Relaxed structures from a DFT study of AlMe2Cl adsorbed on fluorinated anatase TiO2(101), with 5.2 terminal F and 5.2 bridging F per nm²

They can include metastable forms and reference structures, such as a clean host or a free molecule. Learned potentials proposed many of the starting structures, and made any amorphous part.

A slab (AlC2ClF24H6O84Ti48), relaxed in r2SCAN+rVV10 with the first 42 atoms held:
166
Lattice="11.3252 0 0 0 10.2475 0 0 0 36" pbc="T T F"
F 3.767 3.546 5.002
F 7.538 3.544 5.002
F 11.314 3.545 5
F 1.879 8.669 5.002
F 5.65 8.667 5.001
F 9.429 8.669 5.001
F 3.764 1.224 6.089
F 7.542 1.224 6.09
F 11.317 1.224 6.089
F 1.877 6.347 6.089
F 5.652 6.347 6.089
F 9.429 6.348 6.089
Ti 3.766 3.128 6.697
Ti 7.542 3.128 6.697
Ti 11.317 3.127 6.695
Ti 1.878 8.25 6.697
Ti 5.652 8.25 6.696
Ti 9.428 8.251 6.696
O 1.878 3.411 6.979
O 5.653 3.412 6.982
O 9.428 3.411 6.98
O 3.765 8.535 6.982
O 7.541 8.535 6.98
O 11.316 8.536 6.98
O 3.765 4.921 7.495
O 7.541 4.921 7.494
O 11.316 4.92 7.494
O 1.878 10.044 7.495
O 5.653 10.044 7.493
O 9.428 10.045 7.494
Ti 3.766 0.142 7.724
Ti 7.541 0.141 7.724
Ti 11.317 0.142 7.724
Ti 1.879 5.265 7.725
Ti 5.654 5.265 7.725
Ti 9.43 5.266 7.725
O 3.767 1.957 8.402
O 7.542 1.957 8.403
O 11.316 1.958 8.403
O 1.879 7.081 8.402
O 5.655 7.081 8.403
O 9.43 7.081 8.403
O 1.876 4.925 9.567
O 5.651 4.924 9.569
O 9.425 4.926 9.569
O 3.768 10.049 9.567
O 7.543 10.049 9.566
O 11.319 10.05 9.567
Ti 3.763 1.677 10.265
Ti 7.54 1.675 10.264
Ti 11.313 1.676 10.264
Ti 1.879 6.801 10.265
Ti 5.658 6.805 10.267
Ti 9.434 6.795 10.262
O 1.876 2.02 10.467
O 5.651 2.022 10.468
O 9.425 2.02 10.468
O 3.769 7.143 10.469
O 7.546 7.141 10.468
O 11.32 7.144 10.47
O 3.764 3.509 11.027
O 7.537 3.508 11.031
O 11.313 3.509 11.024
O 1.882 8.633 11.025
O 5.657 8.632 11.022
O 9.433 8.633 11.024
Ti 9.426 3.85 11.236
Ti 1.874 3.855 11.221
Ti 5.652 3.859 11.211
Ti 3.768 8.979 11.218
Ti 7.549 8.976 11.221
Ti 11.318 8.982 11.227
O 3.76 0.589 11.905
O 7.536 0.586 11.905
O 11.305 0.593 11.906
O 1.888 5.713 11.905
O 5.665 5.712 11.91
O 9.441 5.712 11.909
O 1.863 3.554 13.092
O 5.64 3.556 13.098
O 9.423 3.554 13.102
O 0 8.687 13.097
O 3.778 8.68 13.094
O 7.548 8.675 13.09
Ti 3.754 0.289 13.773
Ti 7.537 0.28 13.772
Ti 11.304 0.295 13.779
Ti 1.885 5.418 13.774
Ti 5.666 5.42 13.78
Ti 9.445 5.405 13.771
O 1.869 0.65 13.964
O 5.645 0.635 13.97
O 9.418 0.636 13.981
O 0.003 5.758 13.987
O 3.78 5.766 13.975
O 7.555 5.755 13.979
O 3.764 2.121 14.544
O 7.528 2.122 14.524
O 1.888 7.248 14.54
O 5.665 7.245 14.546
O 9.442 7.249 14.53
O 11.304 2.122 14.571
Ti 1.868 2.467 14.745
Ti 5.648 2.466 14.709
Ti 3.777 7.588 14.743
Ti 9.409 2.448 14.795
Ti 0 7.595 14.762
Ti 7.561 7.579 14.754
O 5.692 4.338 15.439
O 9.449 4.344 15.438
O 1.933 4.352 15.415
O 3.731 9.476 15.425
O 7.524 9.464 15.423
O 11.301 9.485 15.427
O 1.878 2.211 16.61
O 5.665 2.17 16.607
O 9.337 2.196 16.639
O 3.781 7.327 16.611
O 7.581 7.303 16.61
O 11.316 7.343 16.611
Ti 9.485 4.015 17.254
Ti 1.909 4.055 17.25
Ti 5.696 4.059 17.276
Ti 3.715 9.167 17.257
Ti 7.56 9.16 17.258
Ti 11.248 9.222 17.273
O 0.041 4.454 17.41
O 3.799 4.376 17.513
O 1.847 9.527 17.509
O 5.622 9.521 17.468
O 9.394 9.533 17.505
O 7.593 4.327 17.579
O 3.742 0.777 18.031
O 11.273 0.791 18.031
O 1.923 5.904 18.042
O 5.697 5.873 18.002
O 7.517 0.713 18.06
O 9.457 5.881 18.054
Ti 5.578 1.052 18.182
Ti 1.781 1.062 18.319
Ti 0.027 6.198 18.299
Ti 3.798 6.17 18.317
Ti 7.598 6.156 18.334
Ti 9.305 1.08 18.601
F 5.64 2.929 18.893
F 9.898 2.932 18.872
F 1.845 2.977 18.898
F 3.762 8.082 18.904
F 7.506 8.069 18.903
F 11.304 8.096 18.897
F 9.718 0.081 19.977
F 1.861 0.655 20.019
F 0.034 5.751 19.993
F 3.848 5.757 20.015
F 7.556 5.768 20.038
F 8.143 1.967 20.077
Cl 5.53 0.438 20.471
H 5.837 3.837 21.349
Al 7.236 1.69 21.574
C 6.412 3.349 22.139
H 8.277 9.667 22.165
H 7.17 4.064 22.473
C 8.108 0.364 22.686
H 9.084 0.722 23.027
H 5.735 3.183 22.982
H 7.517 0.148 23.581

A slab (AlC2ClF24H6O84Ti48), relaxed in r2SCAN+rVV10 with the first 42 atoms held:
166
Lattice="11.3252 0 0 0 10.2475 0 0 0 36" pbc="T T F"
F 3.767 3.546 5.002
F 7.538 3.544 5.002
F 11.314 3.545 5
F 1.879 8.669 5.002
F 5.65 8.667 5.001
F 9.429 8.669 5.001
F 3.764 1.224 6.089
F 7.542 1.224 6.09
F 11.317 1.224 6.089
F 1.877 6.347 6.089
F 5.652 6.347 6.089
F 9.429 6.348 6.089
Ti 3.766 3.128 6.697
Ti 7.542 3.128 6.697
Ti 11.317 3.127 6.695
Ti 1.878 8.25 6.697
Ti 5.652 8.25 6.696
Ti 9.428 8.251 6.696
O 1.878 3.411 6.979
O 5.653 3.412 6.982
O 9.428 3.411 6.98
O 3.765 8.535 6.982
O 7.541 8.535 6.98
O 11.316 8.536 6.98
O 3.765 4.921 7.495
O 7.541 4.921 7.494
O 11.316 4.92 7.494
O 1.878 10.044 7.495
O 5.653 10.044 7.493
O 9.428 10.045 7.494
Ti 3.766 0.142 7.724
Ti 7.541 0.141 7.724
Ti 11.317 0.142 7.724
Ti 1.879 5.265 7.725
Ti 5.654 5.265 7.725
Ti 9.43 5.266 7.725
O 3.767 1.957 8.402
O 7.542 1.957 8.403
O 11.316 1.958 8.403
O 1.879 7.081 8.402
O 5.655 7.081 8.403
O 9.43 7.081 8.403
O 1.878 4.924 9.569
O 5.653 4.925 9.57
O 9.428 4.924 9.57
O 3.766 10.049 9.569
O 7.541 10.048 9.569
O 11.316 10.048 9.568
Ti 3.767 1.676 10.265
Ti 7.539 1.676 10.265
Ti 11.317 1.677 10.265
Ti 1.879 6.8 10.265
Ti 5.653 6.799 10.265
Ti 9.429 6.805 10.268
O 1.879 2.022 10.465
O 5.654 2.022 10.466
O 9.428 2.022 10.466
O 3.766 7.144 10.467
O 7.541 7.144 10.467
O 11.316 7.144 10.467
O 3.766 3.508 11.032
O 7.542 3.508 11.033
O 11.315 3.508 11.03
O 1.879 8.632 11.029
O 5.654 8.632 11.029
O 9.429 8.632 11.029
Ti 1.879 3.856 11.22
Ti 5.653 3.857 11.224
Ti 9.428 3.859 11.207
Ti 3.767 8.98 11.221
Ti 7.539 8.979 11.22
Ti 11.318 8.981 11.219
O 3.766 0.59 11.907
O 7.539 0.588 11.907
O 11.318 0.589 11.907
O 1.878 5.713 11.908
O 5.655 5.714 11.91
O 9.428 5.712 11.911
O 1.876 3.555 13.098
O 5.652 3.558 13.101
O 9.43 3.553 13.097
O 3.767 8.68 13.097
O 7.541 8.677 13.099
O 11.315 8.679 13.098
Ti 3.766 0.286 13.775
Ti 7.536 0.284 13.774
Ti 11.319 0.285 13.775
Ti 1.88 5.411 13.775
Ti 5.653 5.408 13.777
Ti 9.428 5.418 13.78
O 1.878 0.641 13.971
O 5.653 0.636 13.976
O 9.428 0.638 13.967
O 3.767 5.76 13.977
O 7.541 5.761 13.981
O 11.316 5.759 13.98
O 7.541 2.121 14.535
O 1.879 7.245 14.542
O 5.654 7.247 14.545
O 9.428 7.244 14.549
O 3.767 2.12 14.551
O 11.313 2.12 14.552
Ti 1.881 2.463 14.746
Ti 9.426 2.468 14.704
Ti 3.767 7.585 14.749
Ti 7.537 7.586 14.749
Ti 11.32 7.586 14.745
Ti 5.654 2.46 14.756
O 1.885 4.349 15.431
O 5.657 4.349 15.441
O 9.422 4.337 15.434
O 3.761 9.471 15.43
O 7.541 9.474 15.433
O 11.32 9.473 15.431
O 1.877 2.196 16.614
O 5.67 2.189 16.615
O 9.404 2.17 16.608
O 3.768 7.316 16.613
O 7.533 7.319 16.619
O 11.321 7.319 16.614
Ti 1.883 4.035 17.26
Ti 5.651 4.019 17.267
Ti 9.427 4.065 17.272
Ti 0.002 9.155 17.261
Ti 3.768 9.159 17.26
Ti 7.523 9.152 17.263
O 7.538 4.349 17.549
O 3.766 4.374 17.512
O 11.322 4.381 17.496
O 1.878 9.491 17.512
O 5.654 9.496 17.501
O 9.428 9.519 17.483
O 3.764 0.756 18.029
O 11.317 0.757 18.035
O 1.88 5.886 18.042
O 5.657 5.878 18.045
O 9.425 5.877 18.017
O 7.537 0.752 18.078
Ti 9.43 1.075 18.185
Ti 1.887 1.043 18.329
Ti 0.003 6.161 18.323
Ti 3.771 6.163 18.334
Ti 7.529 6.159 18.343
Ti 5.652 1.033 18.371
F 1.873 2.942 18.913
F 5.582 2.917 18.92
F 9.514 2.942 18.883
F 3.773 8.068 18.911
F 7.559 8.075 18.913
F 11.293 8.067 18.912
F 5.591 0.507 20.028
F 1.882 0.604 20.02
F 9.459 0.651 20.029
F 3.764 5.741 20.026
F 11.301 5.731 20.016
F 7.557 5.781 20.039
H 11.112 2.965 21.291
Cl 7.592 2.67 21.415
Al 9.223 1.322 21.766
H 0.441 1.509 22.082
C 10.942 2.224 22.077
H 7.844 9.496 22.297
H 9.553 9.209 22.708
C 8.74 9.937 22.742
H 10.923 2.745 23.036
H 8.527 10.173 23.786

A slab (AlC2ClF24H6O84Ti48), relaxed in r2SCAN+rVV10 with the first 42 atoms held:
166
Lattice="11.3252 0 0 0 10.2475 0 0 0 36" pbc="T T F"
F 3.767 3.546 5.002
F 7.538 3.544 5.002
F 11.314 3.545 5
F 1.879 8.669 5.002
F 5.65 8.667 5.001
F 9.429 8.669 5.001
F 3.764 1.224 6.089
F 7.542 1.224 6.09
F 11.317 1.224 6.089
F 1.877 6.347 6.089
F 5.652 6.347 6.089
F 9.429 6.348 6.089
Ti 3.766 3.128 6.697
Ti 7.542 3.128 6.697
Ti 11.317 3.127 6.695
Ti 1.878 8.25 6.697
Ti 5.652 8.25 6.696
Ti 9.428 8.251 6.696
O 1.878 3.411 6.979
O 5.653 3.412 6.982
O 9.428 3.411 6.98
O 3.765 8.535 6.982
O 7.541 8.535 6.98
O 11.316 8.536 6.98
O 3.765 4.921 7.495
O 7.541 4.921 7.494
O 11.316 4.92 7.494
O 1.878 10.044 7.495
O 5.653 10.044 7.493
O 9.428 10.045 7.494
Ti 3.766 0.142 7.724
Ti 7.541 0.141 7.724
Ti 11.317 0.142 7.724
Ti 1.879 5.265 7.725
Ti 5.654 5.265 7.725
Ti 9.43 5.266 7.725
O 3.767 1.957 8.402
O 7.542 1.957 8.403
O 11.316 1.958 8.403
O 1.879 7.081 8.402
O 5.655 7.081 8.403
O 9.43 7.081 8.403
O 1.878 4.925 9.57
O 5.654 4.925 9.569
O 9.429 4.924 9.57
O 3.766 10.049 9.569
O 7.541 10.048 9.569
O 11.316 10.049 9.568
Ti 3.766 1.677 10.265
Ti 7.541 1.677 10.265
Ti 11.318 1.676 10.265
Ti 1.879 6.799 10.265
Ti 5.653 6.8 10.265
Ti 9.429 6.805 10.268
O 1.879 2.023 10.466
O 5.654 2.022 10.466
O 9.429 2.022 10.467
O 3.766 7.144 10.467
O 7.541 7.144 10.468
O 11.317 7.144 10.467
O 3.766 3.508 11.032
O 7.542 3.508 11.03
O 11.316 3.508 11.033
O 1.879 8.632 11.029
O 5.654 8.632 11.03
O 9.429 8.632 11.029
Ti 1.879 3.857 11.224
Ti 5.653 3.856 11.22
Ti 9.429 3.86 11.208
Ti 3.766 8.981 11.221
Ti 7.54 8.981 11.219
Ti 11.318 8.98 11.22
O 3.766 0.59 11.908
O 7.54 0.59 11.908
O 11.319 0.588 11.907
O 1.877 5.714 11.91
O 5.654 5.713 11.909
O 9.43 5.713 11.911
O 1.881 3.558 13.102
O 5.656 3.555 13.099
O 9.427 3.554 13.097
O 3.765 8.681 13.098
O 7.543 8.679 13.098
O 11.316 8.678 13.098
Ti 3.766 0.287 13.775
Ti 7.538 0.286 13.775
Ti 11.321 0.284 13.774
Ti 1.88 5.408 13.777
Ti 5.652 5.411 13.775
Ti 9.43 5.419 13.78
O 1.88 0.636 13.976
O 5.654 0.642 13.971
O 9.429 0.639 13.968
O 3.765 5.76 13.978
O 7.542 5.76 13.98
O 11.316 5.761 13.981
O 11.317 2.122 14.536
O 1.879 7.247 14.545
O 5.653 7.246 14.542
O 9.429 7.245 14.549
O 3.766 2.121 14.551
O 7.544 2.12 14.553
Ti 5.652 2.463 14.747
Ti 9.432 2.469 14.704
Ti 7.537 7.586 14.745
Ti 1.879 2.46 14.756
Ti 3.765 7.586 14.75
Ti 11.32 7.587 14.75
O 1.874 4.349 15.442
O 9.434 4.339 15.435
O 5.648 4.35 15.431
O 3.772 9.472 15.432
O 7.534 9.473 15.43
O 11.319 9.474 15.433
O 1.864 2.189 16.616
O 5.653 2.197 16.616
O 9.455 2.171 16.607
O 0 7.319 16.62
O 3.764 7.317 16.614
O 7.535 7.319 16.614
Ti 1.88 4.02 17.268
Ti 5.649 4.035 17.26
Ti 9.43 4.064 17.273
Ti 0.008 9.153 17.263
Ti 3.765 9.159 17.262
Ti 7.531 9.155 17.26
O 3.765 4.374 17.513
O 7.535 4.381 17.498
O 1.879 9.497 17.503
O 5.654 9.491 17.515
O 9.43 9.519 17.478
O 11.319 4.35 17.55
O 3.769 0.756 18.035
O 7.54 0.758 18.031
O 1.875 5.879 18.046
O 5.652 5.887 18.043
O 9.432 5.877 18.019
O 11.321 0.752 18.076
Ti 9.425 1.075 18.184
Ti 5.645 1.043 18.331
Ti 0.002 6.16 18.344
Ti 3.761 6.163 18.334
Ti 7.529 6.163 18.324
Ti 1.879 1.035 18.369
F 1.943 2.919 18.921
F 5.659 2.944 18.914
F 9.343 2.938 18.885
F 3.759 8.067 18.913
F 7.568 8.069 18.912
F 11.296 8.076 18.914
F 1.935 0.514 20.03
F 5.665 0.615 20.024
F 9.403 0.623 20.02
F 3.769 5.741 20.027
F 7.554 5.738 20.017
F 11.302 5.78 20.04
Cl 11.229 2.655 21.444
Al 9.813 1.082 21.789
H 7.717 2.525 21.813
H 0.147 9.404 21.808
H 7.328 0.887 22.393
C 8.062 1.695 22.436
H 9.88 8.831 22.367
C 10.603 9.646 22.425
H 8.138 2.047 23.467
H 10.932 9.75 23.461

A slab (AlC2ClF24H6O84Ti48), relaxed in r2SCAN+rVV10 with the first 42 atoms held:
166
Lattice="11.3252 0 0 0 10.2475 0 0 0 36" pbc="T T F"
F 3.767 3.546 5.002
F 7.538 3.544 5.002
F 11.314 3.545 5
F 1.879 8.669 5.002
F 5.65 8.667 5.001
F 9.429 8.669 5.001
F 3.764 1.224 6.089
F 7.542 1.224 6.09
F 11.317 1.224 6.089
F 1.877 6.347 6.089
F 5.652 6.347 6.089
F 9.429 6.348 6.089
Ti 3.766 3.128 6.697
Ti 7.542 3.128 6.697
Ti 11.317 3.127 6.695
Ti 1.878 8.25 6.697
Ti 5.652 8.25 6.696
Ti 9.428 8.251 6.696
O 1.878 3.411 6.979
O 5.653 3.412 6.982
O 9.428 3.411 6.98
O 3.765 8.535 6.982
O 7.541 8.535 6.98
O 11.316 8.536 6.98
O 3.765 4.921 7.495
O 7.541 4.921 7.494
O 11.316 4.92 7.494
O 1.878 10.044 7.495
O 5.653 10.044 7.493
O 9.428 10.045 7.494
Ti 3.766 0.142 7.724
Ti 7.541 0.141 7.724
Ti 11.317 0.142 7.724
Ti 1.879 5.265 7.725
Ti 5.654 5.265 7.725
Ti 9.43 5.266 7.725
O 3.767 1.957 8.402
O 7.542 1.957 8.403
O 11.316 1.958 8.403
O 1.879 7.081 8.402
O 5.655 7.081 8.403
O 9.43 7.081 8.403
O 1.879 4.925 9.567
O 5.656 4.926 9.568
O 9.431 4.924 9.569
O 3.765 10.049 9.567
O 7.539 10.048 9.566
O 11.314 10.048 9.567
Ti 3.769 1.675 10.265
Ti 7.541 1.674 10.264
Ti 11.319 1.677 10.265
Ti 1.879 6.8 10.265
Ti 5.65 6.796 10.263
Ti 9.426 6.805 10.268
O 1.88 2.02 10.466
O 5.657 2.02 10.468
O 9.43 2.022 10.468
O 3.764 7.143 10.469
O 7.539 7.141 10.467
O 11.315 7.142 10.47
O 3.768 3.509 11.024
O 7.545 3.508 11.031
O 11.317 3.509 11.026
O 1.876 8.633 11.025
O 5.651 8.632 11.025
O 9.427 8.632 11.021
Ti 1.882 3.854 11.221
Ti 5.655 3.851 11.235
Ti 9.43 3.859 11.208
Ti 3.765 8.981 11.226
Ti 7.535 8.976 11.221
Ti 11.316 8.979 11.217
O 3.774 0.592 11.906
O 7.545 0.584 11.903
O 11.321 0.588 11.905
O 1.873 5.712 11.906
O 5.647 5.714 11.909
O 9.419 5.712 11.912
O 1.887 3.552 13.092
O 5.656 3.558 13.099
O 9.442 3.554 13.097
O 3.759 8.685 13.096
O 7.539 8.673 13.092
O 11.308 8.678 13.094
Ti 0.001 0.287 13.773
Ti 3.776 0.291 13.778
Ti 7.542 0.278 13.771
Ti 1.876 5.413 13.775
Ti 5.642 5.404 13.771
Ti 9.42 5.418 13.783
O 1.884 0.647 13.963
O 5.66 0.631 13.976
O 9.435 0.632 13.968
O 3.759 5.757 13.985
O 7.532 5.755 13.984
O 11.306 5.762 13.978
O 7.552 2.122 14.51
O 1.873 7.245 14.54
O 5.645 7.249 14.53
O 9.421 7.243 14.549
O 3.775 2.12 14.564
O 11.315 2.117 14.554
Ti 1.888 2.463 14.746
Ti 9.429 2.465 14.701
Ti 11.311 7.586 14.742
Ti 5.67 2.445 14.788
Ti 3.761 7.591 14.759
Ti 7.525 7.581 14.755
O 1.842 4.347 15.416
O 5.641 4.345 15.438
O 9.4 4.331 15.44
O 0.021 9.474 15.423
O 3.774 9.481 15.428
O 7.547 9.469 15.427
O 1.886 2.203 16.612
O 5.743 2.188 16.621
O 9.384 2.158 16.605
O 3.773 7.335 16.61
O 7.506 7.309 16.614
O 11.309 7.327 16.61
Ti 5.616 3.987 17.249
Ti 1.863 4.047 17.253
Ti 9.399 4.058 17.281
Ti 0.031 9.17 17.258
Ti 3.821 9.206 17.271
Ti 7.511 9.157 17.262
O 3.733 4.43 17.429
O 11.297 4.376 17.5
O 1.902 9.522 17.506
O 5.68 9.518 17.504
O 9.444 9.532 17.451
O 7.501 4.313 17.587
O 0.008 0.774 18.026
O 1.849 5.897 18.036
O 9.394 5.867 17.995
O 7.544 0.709 18.143
O 3.803 0.773 18.058
O 5.639 5.873 18.057
Ti 9.49 1.059 18.165
Ti 1.964 1.055 18.325
Ti 7.492 6.148 18.341
Ti 3.75 6.183 18.303
Ti 11.301 6.167 18.306
Ti 5.746 1.019 18.663
F 5.232 2.891 18.876
F 9.51 2.925 18.892
F 1.907 2.968 18.902
F 3.765 8.082 18.896
F 7.583 8.064 18.903
F 11.3 8.085 18.899
F 1.87 0.645 20.024
F 9.521 0.569 20.02
F 3.733 5.741 19.996
F 7.551 5.772 20.044
F 11.252 5.763 20.006
F 5.341 10.213 19.993
Cl 7.035 2.134 20.695
H 7.26 8.918 21.353
Al 8.638 0.825 21.615
H 10.075 2.886 22.065
C 7.943 9.328 22.099
H 8.749 8.601 22.237
C 9.791 2 22.639
H 10.714 1.489 22.93
H 7.393 9.378 23.043
H 9.313 2.349 23.558

A slab (F24O84Ti48), relaxed in r2SCAN+rVV10 with the first 42 atoms held:
156
Lattice="11.3252 0 0 0 10.2475 0 0 0 32" pbc="T T F"
F 3.767 3.546 5.002
F 7.538 3.544 5.002
F 11.314 3.545 5
F 1.879 8.669 5.002
F 5.65 8.667 5.001
F 9.429 8.669 5.001
F 3.764 1.224 6.089
F 7.542 1.224 6.09
F 11.317 1.224 6.089
F 1.877 6.347 6.089
F 5.652 6.347 6.089
F 9.429 6.348 6.089
Ti 3.766 3.128 6.697
Ti 7.542 3.128 6.697
Ti 11.317 3.127 6.695
Ti 1.878 8.25 6.697
Ti 5.652 8.25 6.696
Ti 9.428 8.251 6.696
O 1.878 3.411 6.979
O 5.653 3.412 6.982
O 9.428 3.411 6.98
O 3.765 8.535 6.982
O 7.541 8.535 6.98
O 11.316 8.536 6.98
O 3.765 4.921 7.495
O 7.541 4.921 7.494
O 11.316 4.92 7.494
O 1.878 10.044 7.495
O 5.653 10.044 7.493
O 9.428 10.045 7.494
Ti 3.766 0.142 7.724
Ti 7.541 0.141 7.724
Ti 11.317 0.142 7.724
Ti 1.879 5.265 7.725
Ti 5.654 5.265 7.725
Ti 9.43 5.266 7.725
O 3.767 1.957 8.402
O 7.542 1.957 8.403
O 11.316 1.958 8.403
O 1.879 7.081 8.402
O 5.655 7.081 8.403
O 9.43 7.081 8.403
O 1.875 4.925 9.568
O 5.65 4.925 9.567
O 9.426 4.926 9.568
O 3.768 10.046 9.566
O 7.544 10.046 9.565
O 11.319 10.048 9.568
Ti 3.758 1.672 10.267
Ti 7.546 1.67 10.266
Ti 11.312 1.669 10.266
Ti 1.876 6.797 10.265
Ti 5.657 6.82 10.271
Ti 9.438 6.792 10.264
O 1.876 2.017 10.467
O 5.651 2.021 10.466
O 9.425 2.017 10.468
O 3.767 7.142 10.467
O 7.548 7.14 10.467
O 11.321 7.141 10.472
O 3.763 3.507 11.022
O 7.537 3.507 11.026
O 11.314 3.507 11.021
O 1.881 8.632 11.028
O 5.656 8.633 11.021
O 9.435 8.632 11.027
Ti 1.871 3.852 11.225
Ti 5.652 3.863 11.171
Ti 9.429 3.851 11.239
Ti 3.762 8.979 11.219
Ti 7.555 8.976 11.22
Ti 11.319 8.985 11.239
O 3.753 0.582 11.905
O 7.541 0.579 11.903
O 11.307 0.589 11.912
O 1.89 5.708 11.911
O 5.664 5.718 11.907
O 9.444 5.71 11.912
O 1.858 3.545 13.095
O 5.636 3.563 13.072
O 9.429 3.551 13.097
O 0.003 8.683 13.106
O 3.775 8.668 13.096
O 7.549 8.664 13.089
Ti 3.743 0.268 13.779
Ti 7.549 0.26 13.775
Ti 11.3 0.278 13.793
Ti 1.881 5.404 13.778
Ti 5.665 5.444 13.775
Ti 9.454 5.393 13.779
O 5.645 0.623 13.947
O 1.867 0.635 13.966
O 9.42 0.626 13.973
O 0.007 5.749 13.998
O 7.556 5.747 13.983
O 3.778 5.757 13.986
O 3.763 2.112 14.52
O 7.526 2.116 14.495
O 1.887 7.241 14.547
O 5.665 7.241 14.545
O 9.446 7.242 14.53
O 11.306 2.109 14.59
Ti 5.648 2.466 14.593
Ti 9.407 2.443 14.8
Ti 1.867 2.45 14.755
Ti 0.002 7.592 14.791
Ti 3.765 7.584 14.755
Ti 7.572 7.57 14.757
O 1.936 4.328 15.423
O 5.69 4.317 15.43
O 9.458 4.333 15.439
O 3.723 9.468 15.432
O 7.543 9.453 15.427
O 11.293 9.479 15.448
O 5.66 2.117 16.528
O 1.91 2.175 16.624
O 9.302 2.181 16.625
O 3.774 7.312 16.62
O 7.586 7.275 16.609
O 11.317 7.327 16.621
Ti 1.902 4.014 17.256
Ti 9.483 3.953 17.262
Ti 5.693 4.069 17.259
Ti 7.574 9.121 17.269
Ti 3.72 9.151 17.281
Ti 11.223 9.239 17.313
O 0.043 4.426 17.41
O 5.625 9.502 17.39
O 3.804 4.328 17.528
O 1.864 9.543 17.505
O 9.382 9.482 17.522
O 7.591 4.288 17.579
Ti 5.615 1.083 17.985
O 5.695 5.838 17.964
O 1.93 5.871 18.039
O 11.281 0.762 18.116
O 9.456 5.857 18.065
O 7.465 0.623 18.203
O 3.799 0.714 18.183
Ti 3.784 6.141 18.31
Ti 7.615 6.119 18.334
Ti 0.023 6.175 18.29
Ti 1.779 1.035 18.375
Ti 9.252 1.04 18.867
F 5.666 2.815 18.877
F 9.906 2.923 18.875
F 1.842 2.953 18.917
F 7.457 8.021 18.906
F 0.026 8.077 18.896
F 3.789 8.054 18.912
F 0.046 5.742 19.985
F 3.869 5.74 20.008
F 7.52 5.72 20.03
F 9.789 10.099 20.033
F 1.853 0.621 20.072
F 8.303 1.788 20.165
